Relaxed structures from a DFT study of these cases:
- TaCl5 adsorbed on a full inhibitor layer of (dimethylamino)trimethylsilane (bound by SiMe3(NMe2) + H* → SiC3H9* + C2H7N; 2.8 per nm²) on amorphous SiO2 with 4.1 OH per nm²
- the reaction O-[C3H9Si]* + TaCl5 → O-TaCl4* + [C3H9Si]Cl at a full inhibitor layer of (dimethylamino)trimethylsilane (bound by SiMe3(NMe2) + H* → SiC3H9* + C2H7N; 2.8 per nm²) on amorphous SiO2 with 4.1 OH per nm²
- the reaction O-H* + TaCl5 → O-TaCl4* + HCl at a full inhibitor layer of (dimethylamino)trimethylsilane (bound by SiMe3(NMe2) + H* → SiC3H9* + C2H7N; 2.8 per nm²) on amorphous SiO2 with 4.1 OH per nm²
- TaCl5 adsorbed on a full inhibitor layer of (dimethylamino)trimethylsilane (bound by SiMe3(NMe2) + H* → SiC3H9* + C2H7N; 2.8 per nm²), less one molecule per cell, on amorphous SiO2 with 4.1 OH per nm²
- the reaction O-H* + TaCl5 → O-TaCl4* + HCl at a full inhibitor layer of (dimethylamino)trimethylsilane (bound by SiMe3(NMe2) + H* → SiC3H9* + C2H7N; 2.8 per nm²), less one molecule per cell, on amorphous SiO2 with 4.1 OH per nm²
- the reaction O-[C3H9Si]* + TaCl5 → O-TaCl4* + [C3H9Si]Cl at a full inhibitor layer of (dimethylamino)trimethylsilane (bound by SiMe3(NMe2) + H* → SiC3H9* + C2H7N; 2.8 per nm²), less one molecule per cell, on amorphous SiO2 with 4.1 OH per nm²

They can include metastable forms and reference structures, such as a clean host or a free molecule. Learned potentials proposed many of the starting structures, and made any amorphous part.

A slab (C9Cl4H35O60Si32Ta), relaxed in r2SCAN+rVV10 with the first 34 atoms held:
141
Lattice="12.0481 0 0 -0.1842 12.0409 0 0 0 30" pbc="T T F"
H 6.495 8.504 6
H 1.397 2.37 6.221
H 5.891 4.253 6.189
H 11.44 11.547 6.235
O 0.269 11.591 6.618
O 0.771 2.226 6.933
O 8.161 3.645 7.092
H 10.633 4.226 7.212
Si 6.606 3.958 7.436
Si 6.571 8.685 7.449
Si 0.771 0.764 7.654
O 7.192 10.182 7.744
H 2.94 4.14 7.884
Si 9.444 3.98 8.027
O 5.941 2.668 8.148
O 7.549 7.546 8.092
O 5.076 8.57 8.086
O 2.237 0.405 8.21
O 6.488 5.182 8.481
O 9.145 0.083 8.704
O 11.695 0.874 8.784
O 9.067 5.368 8.81
O 3.884 10.753 8.875
O 9.703 2.679 8.951
Si 7.654 6.183 8.968
Si 7.948 10.878 9.001
Si 3.326 0.06 9.346
Si 10.2 1.178 9.301
Si 4.285 9.267 9.312
O 8.806 9.659 9.647
O 2.968 8.441 9.835
O 6.863 11.426 10.101
O 5.329 9.28 10.562
O 2.308 11.819 10.685
Si 3.014 4.307 9.333
O 3.022 5.901 9.486
O 4.476 1.162 9.664
Si 5.363 2.517 9.661
O 4.379 3.743 9.991
O 1.795 3.619 10.15
O 7.348 6.439 10.543
Si 2.841 7.032 10.596
O 6.568 2.654 10.756
O 10.343 1.076 10.899
Si 9.194 9.49 11.218
O 1.403 6.79 11.314
O 10.673 10.045 11.449
O 11.761 3.244 11.587
O 4.119 7.058 11.611
Si 1.33 3.332 11.679
O 9.025 7.976 11.745
Si 7.101 11.489 11.712
O 9.096 3.156 11.836
Si 10.51 2.296 11.946
Si 4.971 8.418 11.928
O 7.955 0.874 12.013
Si 7.617 2.439 11.967
Si 7.683 7.097 11.982
Si 1.992 0.325 12.112
O 8.16 10.355 12.099
O 2.018 1.952 12.204
O 0.284 11.909 12.288
O 6.409 7.966 12.517
O 1.739 4.585 12.65
Si 11.441 10.648 12.735
O 5.863 11.359 12.743
Si 1.189 6.118 12.788
O 4.02 9.296 12.89
O 7.985 6.024 13.146
O 0.381 9.438 13.159
O 2.705 11.642 13.241
O 10.76 1.763 13.432
O 7.095 2.838 13.447
O 11.747 6.071 13.44
H 9.309 3.824 13.521
O 1.936 7.216 13.744
Si 3.349 10.333 13.944
O 10.402 11.209 13.856
Si 1.147 8.555 14.278
O 9.372 4.164 14.427
Si 5.893 11.419 14.395
Si 10.258 0.648 14.505
Si 8.677 5.607 14.546
O 8.692 0.998 14.722
Si 7.372 1.926 14.789
O 6.127 0.91 14.881
O 2.28 9.538 14.868
O 4.484 10.854 14.941
Si 11.395 6.535 14.991
O 9.78 6.671 15.047
O 7.074 10.526 14.995
H 6.173 7.787 15.139
H 1.971 1.037 15.347
O -0.024 8.028 15.257
O 7.5 5.523 15.721
H 6.862 6.256 15.762
O 10.986 0.762 15.906
H 9.371 8.918 15.908
H 1.346 2.551 16.006
O 7.351 2.842 16.109
O 0 5.581 16.098
C 5.962 8.213 16.128
H 4.919 8.535 16.095
C 1.627 1.526 16.264
H 2.868 6.529 16.297
Si 7.079 9.683 16.437
H 0.013 10.238 16.37
C 8.849 9.277 16.795
H 2.481 1.567 16.945
Cl 4.941 4.452 16.914
H 6.026 7.463 16.92
Si 0.183 0.602 16.989
H 2.166 8.005 16.981
H 9.361 10.181 17.14
C 2.344 6.943 17.16
C 0.381 10.828 17.21
H 1.454 10.643 17.301
Ta 7.185 4.098 17.495
Si 0.765 6.022 17.539
H 8.943 8.518 17.576
H 5.331 11.018 17.597
Cl 9.506 4.2 17.653
C 6.372 10.75 17.787
H 1.793 3.795 17.914
H 11.415 8.02 17.95
H 6.946 11.675 17.894
H 3.024 6.865 18.013
H -0.104 10.439 18.107
H 11.153 2.25 18.493
C 1.17 4.483 18.487
C 11.659 7.114 18.508
C 11.603 1.265 18.604
H 6.413 10.226 18.746
H 0.275 3.955 18.811
Cl 7.1 6.064 18.797
H 10.727 6.602 18.76
H 10.832 0.593 18.992
Cl 6.819 2.628 19.181
H 0.348 1.329 19.353
H 1.733 4.765 19.382
H 0.088 7.422 19.443

A slab (C9Cl5H36O60Si32Ta), relaxed in r2SCAN+rVV10 with the first 34 atoms held:
143
Lattice="12.0481 0 0 -0.1842 12.0409 0 0 0 27.5" pbc="T T F"
H 6.495 8.504 6
H 1.397 2.37 6.221
H 5.891 4.253 6.189
H 11.44 11.547 6.235
O 0.269 11.591 6.618
O 0.771 2.226 6.933
O 8.161 3.645 7.092
H 10.633 4.226 7.212
Si 6.606 3.958 7.436
Si 6.571 8.685 7.449
Si 0.771 0.764 7.654
O 7.192 10.182 7.743
H 2.94 4.14 7.884
Si 9.444 3.98 8.027
O 5.941 2.668 8.148
O 7.549 7.546 8.092
O 5.076 8.57 8.086
O 2.237 0.405 8.21
O 6.488 5.182 8.481
O 9.145 0.083 8.704
O 11.695 0.874 8.784
O 9.067 5.368 8.81
O 3.884 10.753 8.875
O 9.703 2.679 8.951
Si 7.654 6.183 8.968
Si 7.948 10.878 9
Si 3.326 0.06 9.347
Si 10.2 1.178 9.301
Si 4.285 9.267 9.312
O 8.806 9.659 9.647
O 2.968 8.441 9.835
O 6.863 11.426 10.101
O 5.329 9.28 10.562
O 2.308 11.819 10.685
Si 3.016 4.304 9.331
O 3.036 5.899 9.468
O 4.474 1.161 9.663
Si 5.364 2.515 9.664
O 4.378 3.74 9.991
O 1.798 3.627 10.158
O 7.262 6.468 10.5
Si 2.851 7.025 10.58
O 6.54 2.638 10.784
O 10.329 1.085 10.907
Si 9.213 9.472 11.207
O 1.403 6.785 11.275
O 11.735 3.253 11.547
O 10.694 10.008 11.479
O 4.125 7.049 11.6
Si 1.298 3.327 11.673
O 9.003 7.952 11.695
Si 7.119 11.465 11.726
O 9.055 3.166 11.77
Si 10.461 2.343 11.934
Si 7.655 7.081 11.924
Si 4.965 8.416 11.924
Si 7.61 2.45 11.987
Si 1.988 0.316 12.116
O 7.905 0.867 12.072
O 8.212 10.359 12.095
O 1.99 1.947 12.208
O 0.286 11.888 12.305
O 6.405 7.965 12.532
O 1.668 4.587 12.658
Si 1.148 6.129 12.744
Si 11.416 10.657 12.772
O 5.946 11.2 12.817
O 3.992 9.27 12.886
O 7.952 5.913 12.991
O 2.705 11.619 13.24
O 11.665 6.15 13.316
O 0.309 9.437 13.273
O 10.734 1.845 13.436
O 7.122 2.839 13.484
O 1.904 7.197 13.718
O 10.375 11.278 13.861
Si 3.341 10.307 13.954
Si 1.143 8.519 14.314
Si 10.304 0.727 14.53
Si 5.94 11.298 14.466
Si 8.262 6.147 14.569
O 9.577 7.115 14.636
H 6.452 7.405 14.743
Si 7.358 1.912 14.817
H 5.149 4.709 14.805
Si 11.123 6.704 14.757
O 6.18 0.817 14.871
O 8.752 1.094 14.851
H 4.261 3.179 14.89
O 2.282 9.495 14.888
O 4.486 10.799 14.948
O 7.038 10.418 15.244
O 6.955 6.779 15.276
O -0.002 7.911 15.293
O 8.762 4.824 15.351
H 1.998 0.426 15.466
C 4.633 4.022 15.48
H 8.154 4.142 15.729
O 11.156 0.844 15.873
H 3.765 4.545 15.888
H 10.346 5.002 15.89
O 11.204 5.514 15.908
O 7.185 2.891 16.099
H 11.043 9.96 16.136
Cl 1.148 3.386 16.422
C 1.862 0.207 16.527
H 9.151 8.695 16.609
H 2.198 11.314 16.748
Si 5.754 3.45 16.845
Si 7.184 10.197 16.917
Si 0.064 0.077 17.011
H 2.355 1.004 17.083
Cl 2.008 6.425 17.105
C 11.383 10.345 17.096
H 4.765 1.203 17.178
H 5.023 8.995 17.16
H 7.757 7.824 17.25
C 8.302 8.765 17.286
H 8.853 12.02 17.284
H 6.663 5.68 17.427
H 0.137 9.693 17.448
H 7.399 0.571 17.527
C 5.507 9.844 17.649
H 4.826 10.694 17.592
C 7.871 11.754 17.675
C 4.998 2.059 17.814
Ta 0.254 5.043 17.795
H 10.554 10.241 17.798
C 6.295 4.814 17.977
Cl 10.351 3.791 18.12
H 4.06 2.408 18.258
H 8.696 8.882 18.299
H 5.644 1.726 18.628
H 5.447 5.144 18.583
C 11.856 0.796 18.703
H 7.08 4.473 18.656
Cl 11.235 6.917 18.655
H 5.636 9.586 18.704
H 0.238 1.787 18.831
H 7.972 11.603 18.755
H 10.799 0.843 18.97
H 0.299 0.125 19.415
Cl 1.25 4.352 19.715

A slab (C9Cl5H36O60Si32Ta), relaxed in r2SCAN+rVV10 with the first 34 atoms held:
143
Lattice="12.0481 0 0 -0.1842 12.0409 0 0 0 27.5" pbc="T T F"
H 6.495 8.504 6
H 1.397 2.37 6.221
H 5.891 4.253 6.189
H 11.44 11.547 6.235
O 0.269 11.591 6.618
O 0.771 2.226 6.933
O 8.161 3.645 7.092
H 10.633 4.226 7.212
Si 6.606 3.958 7.436
Si 6.571 8.685 7.449
Si 0.771 0.764 7.654
O 7.192 10.182 7.743
H 2.94 4.14 7.884
Si 9.444 3.98 8.027
O 5.941 2.668 8.148
O 7.549 7.546 8.092
O 5.076 8.57 8.086
O 2.237 0.405 8.21
O 6.488 5.182 8.481
O 9.145 0.083 8.704
O 11.695 0.874 8.784
O 9.067 5.368 8.81
O 3.884 10.753 8.875
O 9.703 2.679 8.951
Si 7.654 6.183 8.968
Si 7.948 10.878 9
Si 3.326 0.06 9.347
Si 10.2 1.178 9.301
Si 4.285 9.267 9.312
O 8.806 9.659 9.647
O 2.968 8.441 9.835
O 6.863 11.426 10.101
O 5.329 9.28 10.562
O 2.308 11.819 10.685
Si 3.01 4.301 9.331
O 3.007 5.897 9.474
O 4.47 1.165 9.663
Si 5.359 2.518 9.659
O 4.377 3.747 9.989
O 1.798 3.602 10.151
O 7.277 6.463 10.506
Si 2.841 7.025 10.587
O 6.551 2.644 10.758
O 10.345 1.098 10.909
Si 9.204 9.489 11.217
O 1.402 6.774 11.308
O 10.678 10.032 11.524
O 11.751 3.263 11.574
O 4.129 7.043 11.591
Si 1.319 3.313 11.673
O 9.008 7.964 11.697
Si 7.111 11.489 11.72
O 9.062 3.183 11.759
Si 10.465 2.358 11.937
Si 7.668 7.085 11.927
Si 4.976 8.404 11.917
Si 7.613 2.47 11.967
Si 2.003 0.294 12.128
O 7.914 0.887 12.063
O 8.186 10.367 12.097
O 1.995 1.927 12.206
O 0.311 11.852 12.367
O 6.414 7.963 12.527
O 1.738 4.565 12.651
Si 1.197 6.1 12.782
Si 11.39 10.659 12.835
O 5.907 11.258 12.781
O 4.021 9.261 12.887
O 7.971 5.936 13.01
O 2.75 11.608 13.234
O 10.714 1.864 13.446
O 7.082 2.892 13.437
O 0.23 9.409 13.377
O 11.755 6.033 13.453
O 1.946 7.205 13.719
O 10.345 11.325 13.899
Si 3.379 10.298 13.952
Si 1.164 8.504 14.347
Si 5.929 11.372 14.429
Si 10.227 0.777 14.548
Si 8.328 6.16 14.577
O 9.675 7.079 14.632
H 1.536 1.269 14.717
H 4.209 3.265 14.725
O 6.094 0.895 14.817
O 8.675 1.175 14.833
Si 7.276 1.989 14.79
H 5 4.848 14.77
H 6.578 7.5 14.815
Si 11.199 6.638 14.871
O 2.316 9.491 14.871
O 4.521 10.786 14.96
O 7.116 10.57 15.137
O 8.771 4.794 15.318
O 7.088 6.868 15.334
C 4.503 4.09 15.381
O 0.109 7.828 15.384
H 8.122 4.179 15.735
C 1.705 1.405 15.786
H 3.588 4.534 15.783
O 10.992 0.902 15.945
H 10.352 4.949 15.937
H 0.028 10.272 15.925
H 2.699 1.018 16.017
H 1.706 2.48 15.975
O 7.053 2.97 16.06
O 11.168 5.504 16.087
H 9.857 10.117 16.179
H 9.124 8.528 16.359
Si 0.361 0.564 16.761
Si 5.597 3.512 16.771
C 9.159 9.53 16.775
Si 7.501 10.333 16.763
C 0.36 10.762 16.837
H 6.047 8.333 17.044
H 1.391 10.468 17.035
H 4.693 1.219 17.123
H 8.652 0.513 17.368
H 6.502 5.732 17.401
C 6.167 9.296 17.542
H 5.203 9.811 17.531
H 6.894 0.527 17.554
H 11.79 10.366 17.644
C 4.809 2.123 17.723
C 7.605 11.957 17.67
Cl 1.379 4.499 17.845
H 9.552 9.458 17.791
Cl 10.202 3.429 17.927
C 6.078 4.875 17.924
H 3.812 2.44 18.045
Ta 11.346 5.422 18.381
Cl 9.277 6.494 18.385
Cl 0.291 7.508 18.401
C 0.319 1.086 18.542
H 5.196 5.218 18.47
H 5.382 1.876 18.619
H 6.424 9.093 18.585
H 0.466 2.147 18.722
H 6.81 4.525 18.656
H 7.709 11.741 18.738
H 1.128 0.543 19.042
H 11.432 0.78 19.016
Cl 11.483 5.033 20.604

A slab (C9H36O60Si32), relaxed in r2SCAN+rVV10 with the first 34 atoms held:
137
Lattice="12.0481 0 0 -0.1842 12.0409 0 0 0 27.5" pbc="T T F"
H 6.495 8.504 6
H 1.397 2.37 6.221
H 5.891 4.253 6.189
H 11.44 11.547 6.235
O 0.269 11.591 6.618
O 0.771 2.226 6.933
O 8.161 3.645 7.092
H 10.633 4.226 7.212
Si 6.606 3.958 7.436
Si 6.571 8.685 7.449
Si 0.771 0.764 7.654
O 7.192 10.182 7.743
H 2.94 4.14 7.884
Si 9.444 3.98 8.027
O 5.941 2.668 8.148
O 7.549 7.546 8.092
O 5.076 8.57 8.086
O 2.237 0.405 8.21
O 6.488 5.182 8.481
O 9.145 0.083 8.704
O 11.695 0.874 8.784
O 9.067 5.368 8.81
O 3.884 10.753 8.875
O 9.703 2.679 8.951
Si 7.654 6.183 8.968
Si 7.948 10.878 9
Si 3.326 0.06 9.347
Si 10.2 1.178 9.301
Si 4.285 9.267 9.312
O 8.806 9.659 9.647
O 2.968 8.441 9.835
O 6.863 11.426 10.101
O 5.329 9.28 10.562
O 2.308 11.819 10.685
Si 3.013 4.302 9.327
O 3.039 5.898 9.454
O 4.472 1.161 9.661
Si 5.356 2.515 9.657
O 4.374 3.74 9.99
O 1.796 3.615 10.148
O 7.289 6.452 10.516
Si 2.86 7.02 10.57
O 6.541 2.637 10.761
O 10.338 1.098 10.907
Si 9.213 9.477 11.211
O 1.413 6.777 11.262
O 10.694 10.011 11.497
O 11.738 3.274 11.557
O 4.139 7.038 11.584
O 9.043 3.185 11.742
Si 1.306 3.326 11.669
O 9.008 7.96 11.703
Si 7.115 11.474 11.719
Si 10.452 2.372 11.916
Si 7.67 7.078 11.943
Si 4.971 8.406 11.92
Si 7.603 2.462 11.965
Si 1.994 0.294 12.13
O 7.901 0.878 12.072
O 8.203 10.366 12.091
O 1.971 1.929 12.201
O 0.309 11.832 12.371
O 6.41 7.964 12.53
O 1.717 4.584 12.641
Si 1.185 6.13 12.738
Si 11.38 10.637 12.823
O 5.916 11.215 12.782
O 3.991 9.257 12.878
O 7.982 5.951 13.047
O 11.727 6.134 13.336
O 2.741 11.624 13.255
O 10.688 1.875 13.423
O 7.079 2.875 13.443
O 0.187 9.394 13.411
O 1.946 7.222 13.689
O 10.296 11.311 13.84
Si 3.352 10.288 13.956
Si 1.134 8.483 14.362
Si 5.929 11.324 14.427
Si 10.215 0.755 14.492
H 4.265 3.52 14.641
Si 8.349 6.163 14.621
O 9.711 7.04 14.714
O 6.09 0.851 14.804
O 8.671 1.148 14.836
Si 7.266 1.95 14.779
H 5.226 5 14.757
H 6.642 7.57 14.829
Si 11.241 6.544 14.86
O 2.27 9.506 14.883
H 1.919 1.845 14.96
O 4.519 10.742 14.956
H 0.757 3.176 15.114
O 7.122 10.531 15.147
C 4.625 4.289 15.329
O 8.72 4.796 15.392
O 7.115 6.917 15.356
O 0.131 7.765 15.413
C 1.35 2.448 15.672
H 8.043 4.164 15.715
H 3.751 4.827 15.707
O 11.044 0.842 15.848
H 10.56 4.79 15.933
O 11.383 5.3 15.879
O 7.031 2.916 16.06
H 2.067 3.013 16.27
H 9.294 8.64 16.304
H 9.972 10.264 16.407
H 1.402 11.353 16.578
Si 5.607 3.556 16.727
Si 0.264 1.4 16.756
C 9.23 9.587 16.837
Si 7.531 10.316 16.766
H 4.385 1.397 16.903
H 6.177 8.249 17.11
H 8.527 0.566 17.358
C 0.995 11.954 17.396
H 6.773 0.444 17.548
H 6.713 5.646 17.469
H 5.251 9.708 17.495
C 4.657 2.205 17.585
C 6.236 9.239 17.561
C 7.531 11.948 17.668
H 11.06 3.269 17.797
H 9.508 9.41 17.88
H 2.018 0.213 18.03
H 3.734 2.624 17.995
C 6.179 4.826 17.952
H 0.342 11.309 17.988
C 11.586 2.383 18.158
H 5.221 1.783 18.42
H 5.322 5.257 18.477
H 6.47 9.106 18.621
H 10.879 1.778 18.73
H 6.835 4.375 18.7
H 7.654 11.747 18.737
H 0.316 2.725 18.845

A slab (C9Cl5H36O60Si32Ta), relaxed in r2SCAN+rVV10 with the first 34 atoms held:
143
Lattice="12.0481 0 0 -0.1842 12.0409 0 0 0 27.5" pbc="T T F"
H 6.495 8.504 6
H 1.397 2.37 6.221
H 5.891 4.253 6.189
H 11.44 11.547 6.235
O 0.269 11.591 6.618
O 0.771 2.226 6.933
O 8.161 3.645 7.092
H 10.633 4.226 7.212
Si 6.606 3.958 7.436
Si 6.571 8.685 7.449
Si 0.771 0.764 7.654
O 7.192 10.182 7.743
H 2.94 4.14 7.884
Si 9.444 3.98 8.027
O 5.941 2.668 8.148
O 7.549 7.546 8.092
O 5.076 8.57 8.086
O 2.237 0.405 8.21
O 6.488 5.182 8.481
O 9.145 0.083 8.704
O 11.695 0.874 8.784
O 9.067 5.368 8.81
O 3.884 10.753 8.875
O 9.703 2.679 8.951
Si 7.654 6.183 8.968
Si 7.948 10.878 9
Si 3.326 0.06 9.347
Si 10.2 1.178 9.301
Si 4.285 9.267 9.312
O 8.806 9.659 9.647
O 2.968 8.441 9.835
O 6.863 11.426 10.101
O 5.329 9.28 10.562
O 2.308 11.819 10.685
Si 3.013 4.308 9.329
O 3.049 5.904 9.46
O 4.475 1.159 9.661
Si 5.358 2.515 9.66
O 4.37 3.736 9.991
O 1.787 3.646 10.156
O 7.292 6.455 10.516
Si 2.856 7.024 10.576
O 6.536 2.639 10.777
O 10.315 1.082 10.907
Si 9.22 9.478 11.205
O 1.403 6.79 11.256
O 11.727 3.246 11.541
O 10.698 10.028 11.458
O 4.129 7.045 11.597
Si 1.289 3.338 11.67
O 9.015 7.962 11.709
Si 7.117 11.459 11.724
O 9.044 3.168 11.758
Si 10.449 2.344 11.93
Si 7.674 7.081 11.941
Si 4.967 8.413 11.922
Si 7.602 2.45 11.979
Si 1.984 0.332 12.111
O 7.884 0.866 12.081
O 8.22 10.365 12.094
O 1.998 1.964 12.197
O 0.274 11.927 12.293
O 6.41 7.962 12.529
O 1.639 4.6 12.657
Si 1.122 6.147 12.724
Si 11.416 10.681 12.751
O 5.946 11.165 12.809
O 3.983 9.271 12.871
O 7.993 5.945 13.042
O 0.336 9.475 13.228
O 2.693 11.63 13.239
O 11.633 6.209 13.266
O 10.703 1.855 13.437
O 7.111 2.847 13.473
O 1.886 7.202 13.709
O 10.362 11.287 13.841
Si 3.326 10.309 13.937
Si 1.13 8.541 14.285
Si 10.279 0.728 14.523
Si 5.924 11.276 14.455
Si 8.267 6.175 14.63
H 4.213 3.228 14.73
H 5.131 4.742 14.724
O 6.151 0.801 14.828
Si 7.32 1.898 14.794
Si 11.183 6.67 14.78
O 9.621 7.046 14.785
H 6.534 7.549 14.763
O 8.725 1.1 14.858
O 2.277 9.498 14.874
O 4.469 10.791 14.937
O 6.965 6.867 15.289
O -0.02 7.973 15.263
O 7.007 10.407 15.268
C 4.569 4.05 15.357
O 8.597 4.801 15.442
H 1.965 0.413 15.625
H 7.88 4.134 15.639
H 3.691 4.581 15.731
O 11.542 5.492 15.819
O 11.133 0.834 15.862
O 7.072 2.879 16.067
H 10.887 9.931 16.203
C 1.771 0.084 16.649
Cl 1.296 3.313 16.609
H 9.458 4.36 16.563
H 8.991 8.621 16.724
Si 5.612 3.438 16.766
H 2.031 11.137 16.777
H 4.605 1.195 17.036
Si 7.09 10.227 16.953
Si 11.997 0.048 17.057
H 4.892 9.088 17.177
C 11.193 10.341 17.165
H 8.951 0.011 17.289
H 2.292 0.775 17.31
H 6.514 5.662 17.385
Cl 2.126 6.498 17.365
H 7.557 7.856 17.408
C 8.147 8.771 17.395
H 7.313 0.61 17.515
Ta 0.268 5.188 17.536
Cl 10.061 3.727 17.641
H -0.088 9.677 17.571
H 4.725 10.799 17.57
C 4.828 2.039 17.692
C 5.387 9.936 17.655
C 7.784 11.795 17.683
H 10.335 10.286 17.835
C 6.124 4.795 17.92
H 3.884 2.384 18.124
Cl 10.979 6.882 18.421
H 8.55 8.92 18.4
H 5.459 1.689 18.512
H 5.256 5.129 18.495
H 6.881 4.452 18.629
C 11.679 0.849 18.701
H 5.496 9.698 18.718
H 0.074 1.838 18.796
H 7.881 11.668 18.766
H 10.611 0.924 18.918
H 0.077 0.214 19.474
Cl 0.596 4.332 19.678

A slab (C9Cl4H35O60Si32Ta), relaxed in r2SCAN+rVV10 with the first 34 atoms held:
141
Lattice="12.0481 0 0 -0.1842 12.0409 0 0 0 27.5" pbc="T T F"
H 6.495 8.504 6
H 1.397 2.37 6.221
H 5.891 4.253 6.189
H 11.44 11.547 6.235
O 0.269 11.591 6.618
O 0.771 2.226 6.933
O 8.161 3.645 7.092
H 10.633 4.226 7.212
Si 6.606 3.958 7.436
Si 6.571 8.685 7.449
Si 0.771 0.764 7.654
O 7.192 10.182 7.743
H 2.94 4.14 7.884
Si 9.444 3.98 8.027
O 5.941 2.668 8.148
O 7.549 7.546 8.092
O 5.076 8.57 8.086
O 2.237 0.405 8.21
O 6.488 5.182 8.481
O 9.145 0.083 8.704
O 11.695 0.874 8.784
O 9.067 5.368 8.81
O 3.884 10.753 8.875
O 9.703 2.679 8.951
Si 7.654 6.183 8.968
Si 7.948 10.878 9
Si 3.326 0.06 9.347
Si 10.2 1.178 9.301
Si 4.285 9.267 9.312
O 8.806 9.659 9.647
O 2.968 8.441 9.835
O 6.863 11.426 10.101
O 5.329 9.28 10.562
O 2.308 11.819 10.685
Si 3.003 4.303 9.33
O 3.013 5.898 9.467
O 4.472 1.163 9.663
Si 5.357 2.52 9.66
O 4.366 3.742 9.988
O 1.784 3.619 10.154
O 7.299 6.47 10.512
Si 2.852 7.025 10.582
O 6.541 2.658 10.765
O 10.335 1.101 10.907
Si 9.215 9.489 11.209
O 1.413 6.783 11.3
O 10.696 10.041 11.46
O 11.745 3.259 11.593
O 4.136 7.039 11.589
Si 1.313 3.323 11.679
O 9.021 7.974 11.719
Si 7.115 11.478 11.718
O 9.047 3.178 11.781
Si 10.453 2.354 11.943
Si 7.685 7.081 11.945
Si 4.979 8.404 11.919
Si 7.595 2.466 11.979
Si 2.009 0.315 12.125
O 7.895 0.884 12.051
O 8.212 10.378 12.094
O 2.014 1.947 12.21
O 0.304 11.903 12.334
O 6.415 7.952 12.534
O 1.73 4.576 12.657
Si 1.194 6.113 12.768
Si 11.421 10.666 12.762
O 5.92 11.214 12.782
O 3.993 9.26 12.868
O 8.011 5.928 13.014
O 0.327 9.442 13.231
O 2.743 11.632 13.25
O 10.7 1.828 13.439
O 11.735 6.066 13.396
O 7.048 2.851 13.456
O 1.923 7.206 13.737
O 10.361 11.266 13.85
Si 3.365 10.3 13.944
Si 1.151 8.543 14.295
Si 5.938 11.307 14.429
Si 10.199 0.707 14.494
Si 8.36 6.005 14.603
O 6.082 0.826 14.83
O 8.64 1.07 14.764
Si 7.264 1.919 14.787
Si 11.24 6.631 14.846
O 9.683 6.947 14.765
H 4.223 3.104 14.918
H 4.931 4.727 14.942
H 6.568 7.291 14.859
O 2.285 9.521 14.872
O 4.524 10.734 14.954
O 7.118 10.48 15.132
H 1.901 1.172 15.335
O 8.817 4.618 15.251
O -0.005 7.98 15.282
O 7.097 6.674 15.375
C 4.503 3.939 15.566
H 8.187 4.05 15.735
O 10.92 0.819 15.904
H 1.195 2.67 15.941
H 3.586 4.33 16.014
O 7.09 2.842 16.105
O 11.646 5.586 16.059
C 1.524 1.67 16.235
H 9.794 9.6 16.156
H 0.238 10.41 16.168
H 8.911 8.186 16.739
Si 7.462 10.194 16.755
H 2.366 1.779 16.92
Si 5.691 3.397 16.889
C 9.054 9.256 16.882
Si 0.129 0.677 16.966
H 5.869 8.298 16.993
Cl 2.263 6.622 17.127
C 0.398 10.922 17.115
H 8.736 0.318 17.325
H 4.7 1.149 17.318
H 1.441 10.769 17.398
H 6.986 0.432 17.51
H 6.682 5.602 17.456
C 6.045 9.247 17.504
H 5.116 9.821 17.48
C 7.66 11.817 17.646
Ta 0.196 5.758 17.813
C 4.961 2.026 17.915
H 9.469 9.409 17.882
H 11.817 10.423 17.855
C 6.236 4.772 18.005
H 4.047 2.397 18.388
H 6.269 9.014 18.549
C 11.535 1.258 18.609
H 11.121 2.265 18.577
Cl 10.232 4.889 18.6
H 5.372 5.162 18.55
H 5.636 1.716 18.714
H 6.96 4.412 18.74
H 7.754 11.621 18.719
Cl 1.337 4.054 18.82
H 10.737 0.58 18.925
Cl 11.844 7.682 18.955
H 0.263 1.232 19.377
